Relaxed structures from a DFT study of C on As's site at the perfect screw dislocation in GaAs (F-43m)

They can include metastable forms and reference structures, such as a clean host or a free molecule. Learned potentials proposed many of the starting structures, and made any amorphous part.

The host after the guest has left (288 As and 288 Ga atoms), relaxed in r2SCAN:
576
Lattice="21.2493 -19.6576 2.0034 20.655 19.6576 -2.0062 0 0 16.0337" pbc="T T T"
Ga 30.104 10.234 -0.972
As 27.774 9.467 -0.755
Ga 13.838 6.889 -0.676
As 13.842 9.343 -0.745
As 25.464 6.182 -0.562
Ga 16.155 10.178 -0.596
Ga 23.123 10.262 -0.567
As 16.153 12.634 -0.56
Ga 25.428 13.559 -0.593
As 18.509 6.125 -0.504
Ga 20.82 6.966 -0.487
As 20.809 9.421 -0.529
As 23.113 12.719 -0.506
Ga 18.461 13.476 -0.472
Ga 18.539 3.672 -0.36
As 18.438 15.93 -0.325
Ga 20.738 16.785 -0.295
Ga 40.73 0.403 0.025
As 20.661 19.234 -0.031
Ga 5.788 0.484 0.111
Ga 29.99 0.556 0.304
As 25.698 -3.656 0.387
Ga 14.121 -2.954 0.381
As 5.687 2.924 0.384
Ga 35.978 3.609 0.431
Ga 28.012 -2.809 0.471
As 33.671 2.734 0.604
Ga 8.002 3.697 0.62
As 11.852 -3.882 0.692
As 8.008 6.163 0.733
As 30.402 -6.946 0.839
Ga 11.809 -6.297 0.772
Ga 31.285 6.956 0.906
As 10.334 9.401 0.983
As 31.29 9.414 0.982
As 9.458 -6.969 1.119
Ga 10.328 6.94 1.063
Ga 32.71 -6.147 1.2
As 28.939 6.255 1.217
Ga 12.665 10.174 1.21
As 32.696 -3.662 1.295
As 12.726 2.785 1.33
Ga 28.948 3.833 1.296
Ga 26.614 10.281 1.293
As 15.016 6.091 1.375
Ga 24.301 6.999 1.449
As 17.323 9.379 1.426
As 24.294 9.455 1.421
As 26.614 12.743 1.363
Ga 14.979 13.45 1.43
Ga 7.039 -2.766 1.527
Ga 15.03 3.634 1.521
As 21.989 6.157 1.526
Ga 17.331 6.923 1.476
Ga 19.635 10.218 1.476
As 19.624 12.673 1.527
Ga 21.933 13.516 1.523
As 4.738 -3.638 1.585
Ga 35.029 -2.926 1.585
As 26.66 2.907 1.58
As 10.71 -0.567 1.659
As 19.709 2.852 1.681
Ga 22.012 3.701 1.667
As 21.898 15.968 1.681
As 34.888 -0.482 1.906
Ga 12.944 0.369 1.917
Ga 26.603 0.439 1.9
As 17.502 -0.452 2.023
As 24.337 -0.396 1.983
Ga 2.283 0.44 2.004
Ga 19.794 0.404 1.97
Ga 37.215 0.375 2.006
As 6.956 -0.331 2.095
As 20.006 -16.805 2.292
Ga 22.309 -15.951 2.307
As 22.194 -3.691 2.287
Ga 17.569 -2.903 2.274
Ga 24.495 -2.836 2.325
As 22.282 -13.498 2.444
As 19.92 -6.988 2.442
Ga 22.23 -6.144 2.446
As 15.268 -3.751 2.403
As 37.167 2.816 2.387
Ga 4.533 3.732 2.406
Ga 17.623 -12.743 2.491
Ga 24.594 -12.66 2.517
As 17.617 -10.285 2.543
As 24.591 -10.202 2.547
Ga 19.931 -9.444 2.492
Ga 15.278 -6.205 2.539
As 15.307 -13.584 2.591
As 26.909 -6.904 2.606
As 29.265 -3.627 2.611
Ga 10.61 -2.914 2.611
Ga 26.905 -9.36 2.679
As 9.174 3.014 2.722
Ga 32.474 3.637 2.744
Ga 12.964 -9.476 2.759
As 12.967 -7.026 2.773
Ga 29.24 -6.096 2.785
As 32.475 6.102 2.836
Ga 30.024 0.608 2.909
Ga 30.11 10.249 3.039
Ga 9.074 0.609 3.067
As 11.521 6.109 3.136
As 33.918 -7.033 3.199
Ga 8.287 -6.099 3.188
Ga 11.523 3.641 3.229
As 30.125 3.012 3.254
Ga 13.84 6.918 3.336
Ga 27.779 7.012 3.277
As 13.83 9.379 3.268
As 27.781 9.467 3.27
As 8.313 -3.628 3.361
Ga 31.563 -2.912 3.359
As 25.465 6.19 3.448
Ga 16.15 10.19 3.412
Ga 23.12 10.254 3.441
As 16.142 12.647 3.449
Ga 25.425 13.55 3.408
As 18.502 6.113 3.504
Ga 20.814 6.958 3.52
As 20.806 9.414 3.478
As 23.111 12.71 3.499
Ga 18.454 13.485 3.538
As 36.219 -3.754 3.569
Ga 3.543 -2.832 3.648
As 16.217 2.811 3.585
Ga 18.528 3.658 3.65
Ga 25.486 3.735 3.567
Ga 38.52 -2.904 3.697
As 23.183 2.89 3.689
As 18.424 15.94 3.688
Ga 20.726 16.792 3.718
As 38.454 -0.453 3.947
As 27.907 -0.333 3.879
As 3.385 -0.393 3.991
As 20.958 -0.422 3.998
Ga 16.263 0.372 3.966
Ga 23.235 0.441 3.969
Ga 40.747 0.404 4.001
As 20.635 19.241 3.994
As 13.935 -0.482 4.068
Ga 5.652 0.441 4.075
Ga 33.895 0.368 4.057
As 23.479 -16.769 4.287
Ga 18.824 -15.998 4.328
As 18.736 -3.726 4.293
Ga 21.035 -2.872 4.263
As 31.662 -0.568 4.314
Ga 18.759 -6.18 4.44
As 25.689 -3.638 4.391
Ga 14.076 -2.926 4.388
Ga 27.991 -2.768 4.446
As 5.708 2.909 4.394
As 18.799 -13.541 4.474
As 25.76 -13.472 4.528
Ga 21.111 -12.696 4.457
As 21.103 -10.24 4.498
Ga 23.418 -9.399 4.535
As 16.451 -7.021 4.528
As 23.409 -6.941 4.475
Ga 35.982 3.634 4.456
Ga 14.143 -12.762 4.642
Ga 16.455 -9.475 4.564
Ga 25.724 -6.097 4.564
As 33.679 2.784 4.644
Ga 28.073 -12.653 4.699
As 14.144 -10.31 4.712
As 28.074 -10.201 4.706
As 11.743 -3.662 4.678
Ga 7.996 3.834 4.68
Ga 11.757 -6.146 4.773
As 7.986 6.256 4.757
Ga 30.4 -9.423 4.936
As 30.409 -6.968 4.852
Ga 31.28 6.939 4.906
As 10.337 9.413 4.994
As 31.286 9.4 4.984
As 9.449 -6.945 5.136
Ga 10.332 6.955 5.07
Ga 32.761 -6.297 5.199
As 28.96 6.164 5.238
As 32.804 -3.882 5.278
Ga 12.664 10.184 5.253
Ga 26.602 10.29 5.299
As 12.719 2.735 5.368
Ga 28.953 3.698 5.354
As 15.011 6.074 5.379
As 17.322 9.376 5.43
As 24.29 9.451 5.431
As 26.598 12.742 5.375
Ga 7.059 -2.809 5.501
Ga 15.027 3.609 5.536
As 21.984 6.158 5.533
Ga 17.326 6.917 5.484
Ga 24.295 6.994 5.46
Ga 19.636 10.217 5.482
As 19.628 12.675 5.53
Ga 14.979 13.447 5.453
Ga 21.94 13.52 5.527
As 4.745 -3.654 5.584
Ga 35.072 -2.955 5.59
As 26.638 2.924 5.589
Ga 9.039 0.556 5.673
As 19.708 2.851 5.686
Ga 22.011 3.705 5.67
As 21.91 15.976 5.681
As 35.138 -0.506 5.934
Ga 19.777 0.402 5.946
Ga 26.739 0.485 5.861
As 17.496 -0.46 5.971
As 6.831 -0.389 6.025
As 24.436 -0.379 5.987
Ga 2.275 0.44 6.05
Ga 37.379 0.377 6.018
Ga 12.85 0.329 6.132
As 20.006 -16.807 6.295
Ga 22.308 -15.958 6.31
As 22.208 -3.681 6.303
Ga 17.559 -2.908 6.268
Ga 24.51 -2.822 6.341
As 15.26 -3.761 6.383
As 37.194 2.812 6.388
Ga 4.529 3.731 6.388
As 22.285 -13.503 6.45
Ga 17.628 -12.732 6.503
Ga 24.596 -12.662 6.526
Ga 19.935 -9.436 6.504
As 19.926 -6.98 6.455
Ga 15.275 -6.214 6.533
Ga 22.238 -6.137 6.457
As 15.315 -13.566 6.612
As 17.622 -10.276 6.556
As 24.587 -10.208 6.554
As 26.898 -6.928 6.608
As 29.222 -3.652 6.587
Ga 12.959 -9.482 6.733
Ga 26.905 -9.385 6.681
As 12.957 -7.027 6.72
As 9.169 2.87 6.654
Ga 29.218 -6.11 6.781
Ga 10.608 -3.015 6.825
Ga 32.432 3.643 6.784
As 31.646 -0.591 6.906
As 32.458 6.107 6.85
Ga 30.104 10.234 7.045
As 10.695 -0.589 7.082
As 11.506 6.102 7.139
Ga 8.266 -6.106 7.209
Ga 31.56 -3.016 7.162
Ga 11.478 3.64 7.205
As 33.911 -7.021 7.269
As 30.123 2.871 7.335
Ga 13.838 6.889 7.341
Ga 27.771 7.02 7.251
As 13.842 9.343 7.272
As 27.774 9.467 7.262
As 8.27 -3.65 7.402
Ga 16.155 10.178 7.421
Ga 23.123 10.262 7.45
Ga 25.428 13.559 7.424
As 18.509 6.125 7.513
As 25.464 6.183 7.454
Ga 20.82 6.966 7.53
As 20.809 9.422 7.488
As 16.152 12.634 7.457
As 23.113 12.719 7.511
Ga 18.461 13.476 7.545
As 36.213 -3.758 7.606
Ga 3.559 -2.824 7.649
As 16.24 2.817 7.601
Ga 25.48 3.728 7.602
Ga 38.512 -2.907 7.721
As 23.174 2.889 7.695
Ga 18.539 3.672 7.657
As 18.438 15.93 7.692
Ga 20.738 16.785 7.722
Ga 33.8 0.327 7.856
Ga 23.226 0.439 7.941
As 38.449 -0.46 8.019
As 3.484 -0.381 8.003
As 20.931 -0.418 7.991
As 27.783 -0.388 7.963
Ga 16.426 0.381 7.97
Ga 40.73 0.403 8.042
As 20.661 19.234 7.986
As 14.186 -0.504 8.056
Ga 5.788 0.484 8.128
As 23.472 -16.767 8.299
Ga 18.837 -15.988 8.337
As 18.72 -3.72 8.298
Ga 21.022 -2.867 8.266
Ga 29.992 0.556 8.316
Ga 18.75 -6.175 8.448
As 25.697 -3.656 8.404
Ga 14.121 -2.954 8.398
As 5.687 2.924 8.401
Ga 35.978 3.609 8.447
As 18.807 -13.536 8.481
As 25.762 -13.471 8.539
Ga 21.117 -12.695 8.463
As 21.106 -10.241 8.506
Ga 23.419 -9.401 8.544
As 16.438 -7.014 8.538
As 23.409 -6.947 8.485
Ga 28.011 -2.809 8.487
Ga 16.445 -9.471 8.574
Ga 25.723 -6.109 8.572
As 33.671 2.734 8.619
Ga 8.002 3.697 8.637
Ga 14.129 -12.746 8.654
Ga 28.07 -12.631 8.743
As 14.123 -10.283 8.721
As 28.075 -10.181 8.731
As 11.852 -3.882 8.709
Ga 11.809 -6.297 8.789
As 8.008 6.163 8.75
Ga 30.408 -9.41 8.948
As 30.402 -6.946 8.855
Ga 31.284 6.956 8.922
As 10.334 9.401 9
As 31.289 9.414 8.999
As 9.458 -6.969 9.136
Ga 10.328 6.94 9.08
Ga 32.709 -6.146 9.217
As 28.939 6.255 9.234
Ga 12.665 10.174 9.227
As 32.694 -3.66 9.311
As 12.726 2.785 9.347
Ga 28.949 3.833 9.31
Ga 26.614 10.281 9.31
As 15.016 6.091 9.392
As 17.323 9.379 9.443
As 24.295 9.455 9.438
As 26.614 12.743 9.38
Ga 14.979 13.45 9.447
Ga 7.039 -2.767 9.544
Ga 15.03 3.634 9.538
As 21.989 6.157 9.542
Ga 17.331 6.923 9.493
Ga 24.301 6.999 9.466
Ga 19.635 10.218 9.493
As 19.624 12.673 9.544
Ga 21.933 13.516 9.54
As 4.738 -3.639 9.602
Ga 35.028 -2.924 9.601
As 26.661 2.908 9.596
As 10.71 -0.568 9.675
As 19.709 2.852 9.698
Ga 22.012 3.701 9.683
As 21.898 15.968 9.698
As 34.886 -0.48 9.922
Ga 12.944 0.369 9.934
Ga 26.604 0.439 9.914
As 17.502 -0.452 10.04
As 24.337 -0.396 9.999
Ga 2.283 0.44 10.021
Ga 19.794 0.404 9.986
Ga 37.214 0.375 10.022
As 6.956 -0.332 10.112
As 20.006 -16.805 10.309
Ga 22.309 -15.951 10.324
As 22.194 -3.691 10.304
Ga 17.569 -2.903 10.291
Ga 24.495 -2.836 10.341
As 15.268 -3.751 10.42
As 37.167 2.816 10.403
Ga 4.533 3.732 10.423
As 22.283 -13.497 10.461
Ga 17.623 -12.743 10.508
Ga 24.594 -12.66 10.534
Ga 19.931 -9.444 10.509
As 19.92 -6.988 10.459
Ga 22.23 -6.144 10.462
As 15.307 -13.584 10.607
As 17.617 -10.285 10.56
As 24.591 -10.202 10.564
As 26.909 -6.904 10.623
Ga 15.278 -6.205 10.555
As 29.265 -3.626 10.628
Ga 10.61 -2.914 10.628
Ga 26.905 -9.36 10.696
As 9.174 3.013 10.739
Ga 12.964 -9.476 10.776
As 12.967 -7.026 10.79
Ga 29.24 -6.096 10.802
Ga 32.474 3.638 10.759
Ga 30.026 0.606 10.923
As 32.474 6.103 10.852
Ga 9.074 0.609 11.084
Ga 30.109 10.249 11.056
As 33.917 -7.032 11.216
Ga 8.287 -6.099 11.205
Ga 11.523 3.641 11.246
As 11.522 6.109 11.153
As 30.126 3.01 11.268
Ga 27.779 7.012 11.293
As 13.83 9.379 11.284
As 27.781 9.467 11.287
As 8.313 -3.628 11.378
Ga 31.562 -2.911 11.378
Ga 13.84 6.918 11.353
Ga 16.15 10.191 11.429
Ga 25.425 13.55 11.425
As 18.502 6.113 11.521
As 25.465 6.189 11.465
Ga 20.814 6.958 11.536
As 20.806 9.414 11.495
Ga 23.12 10.254 11.458
As 16.142 12.647 11.465
As 23.111 12.71 11.516
As 36.218 -3.753 11.586
As 16.217 2.811 11.602
Ga 25.487 3.735 11.583
Ga 18.453 13.485 11.555
Ga 38.519 -2.904 11.714
Ga 3.543 -2.832 11.665
As 23.184 2.89 11.706
Ga 18.528 3.658 11.666
As 18.424 15.94 11.704
Ga 20.725 16.792 11.735
As 27.907 -0.333 11.895
As 38.453 -0.453 11.964
As 3.385 -0.393 12.008
As 20.958 -0.422 12.015
Ga 16.263 0.372 11.983
Ga 23.235 0.441 11.985
Ga 40.746 0.403 12.018
As 20.634 19.241 12.011
As 13.935 -0.482 12.085
Ga 5.652 0.441 12.092
Ga 33.895 0.369 12.075
As 23.479 -16.77 12.304
Ga 18.824 -15.998 12.345
As 18.736 -3.726 12.31
Ga 21.035 -2.871 12.28
As 31.662 -0.568 12.334
As 25.689 -3.638 12.408
Ga 14.076 -2.926 12.405
As 5.708 2.909 12.411
As 18.799 -13.541 12.491
As 25.76 -13.472 12.545
Ga 21.111 -12.697 12.474
As 21.103 -10.24 12.515
As 16.451 -7.021 12.545
As 23.409 -6.941 12.492
Ga 18.759 -6.18 12.457
Ga 27.991 -2.768 12.463
Ga 35.982 3.634 12.473
Ga 16.455 -9.475 12.581
Ga 23.418 -9.399 12.551
Ga 25.724 -6.098 12.581
Ga 14.143 -12.762 12.658
Ga 28.074 -12.653 12.716
As 14.143 -10.31 12.729
As 28.074 -10.201 12.723
As 11.743 -3.662 12.695
As 33.678 2.785 12.661
Ga 7.996 3.834 12.697
Ga 11.757 -6.147 12.79
As 7.986 6.256 12.774
As 30.409 -6.968 12.869
Ga 31.28 6.939 12.923
Ga 30.401 -9.423 12.953
As 10.337 9.413 13.01
As 31.286 9.401 13.001
Ga 10.332 6.955 13.087
As 9.449 -6.945 13.153
Ga 32.761 -6.297 13.216
As 32.802 -3.882 13.297
As 28.96 6.163 13.255
Ga 12.664 10.183 13.27
Ga 26.602 10.29 13.315
As 12.719 2.735 13.385
Ga 28.955 3.697 13.37
As 15.011 6.074 13.396
As 17.322 9.376 13.446
As 24.29 9.45 13.447
As 26.598 12.742 13.392
Ga 7.059 -2.809 13.518
Ga 17.326 6.917 13.5
Ga 24.295 6.994 13.477
Ga 19.636 10.217 13.499
As 19.628 12.675 13.547
Ga 14.979 13.447 13.47
Ga 21.94 13.52 13.544
As 4.745 -3.654 13.601
Ga 35.071 -2.956 13.609
As 26.64 2.924 13.606
Ga 15.027 3.609 13.553
As 21.984 6.158 13.55
Ga 9.039 0.556 13.689
As 19.708 2.851 13.703
Ga 22.011 3.704 13.687
As 21.91 15.976 13.698
Ga 26.741 0.484 13.879
As 17.496 -0.46 13.987
As 35.136 -0.506 13.952
As 6.831 -0.388 14.042
As 24.436 -0.379 14.004
Ga 19.777 0.402 13.963
Ga 37.378 0.377 14.035
Ga 12.85 0.329 14.149
Ga 2.275 0.44 14.066
As 20.006 -16.807 14.312
Ga 22.308 -15.959 14.327
As 22.208 -3.681 14.32
Ga 17.559 -2.908 14.285
As 15.26 -3.761 14.4
Ga 24.511 -2.822 14.358
As 37.194 2.812 14.405
Ga 4.529 3.731 14.405
As 22.285 -13.503 14.467
Ga 17.628 -12.733 14.52
Ga 24.596 -12.662 14.543
Ga 19.935 -9.436 14.521
As 19.926 -6.98 14.472
Ga 22.238 -6.137 14.474
As 15.314 -13.566 14.629
As 17.622 -10.276 14.573
As 24.587 -10.208 14.571
As 26.898 -6.928 14.625
Ga 15.275 -6.214 14.55
As 29.222 -3.653 14.605
Ga 12.959 -9.482 14.749
Ga 26.906 -9.385 14.698
As 12.957 -7.027 14.737
As 9.169 2.869 14.671
Ga 29.218 -6.11 14.798
Ga 10.608 -3.015 14.842
Ga 32.431 3.643 14.802
As 31.645 -0.591 14.928
As 32.458 6.107 14.867
As 10.695 -0.589 15.099
Ga 8.266 -6.106 15.226
Ga 31.559 -3.017 15.183
Ga 11.478 3.64 15.222
As 11.506 6.102 15.156
As 33.911 -7.022 15.286
Ga 27.771 7.02 15.268
As 8.27 -3.65 15.419
As 30.122 2.871 15.354
As 36.213 -3.758 15.624
As 16.24 2.817 15.618
Ga 25.481 3.728 15.619
Ga 38.512 -2.907 15.738
Ga 3.559 -2.824 15.666
As 23.174 2.889 15.712
Ga 33.8 0.327 15.878
As 38.449 -0.46 16.036
As 3.484 -0.381 16.02
As 20.931 -0.418 16.007
As 27.783 -0.388 15.983
Ga 16.426 0.381 15.987
Ga 23.226 0.439 15.958
As 14.186 -0.504 16.073
As 23.472 -16.767 16.316
As 18.72 -3.72 16.315
Ga 21.022 -2.867 16.283
Ga 18.837 -15.988 16.354
As 18.807 -13.536 16.498
Ga 21.117 -12.695 16.48
As 21.106 -10.241 16.523
As 23.409 -6.947 16.502
Ga 18.75 -6.175 16.465
As 25.762 -13.471 16.556
Ga 16.445 -9.471 16.591
Ga 23.419 -9.401 16.561
As 16.438 -7.014 16.555
Ga 25.724 -6.109 16.589
Ga 14.129 -12.747 16.671
As 14.123 -10.283 16.738
As 28.075 -10.181 16.748
Ga 28.07 -12.631 16.76
Ga 30.408 -9.41 16.965
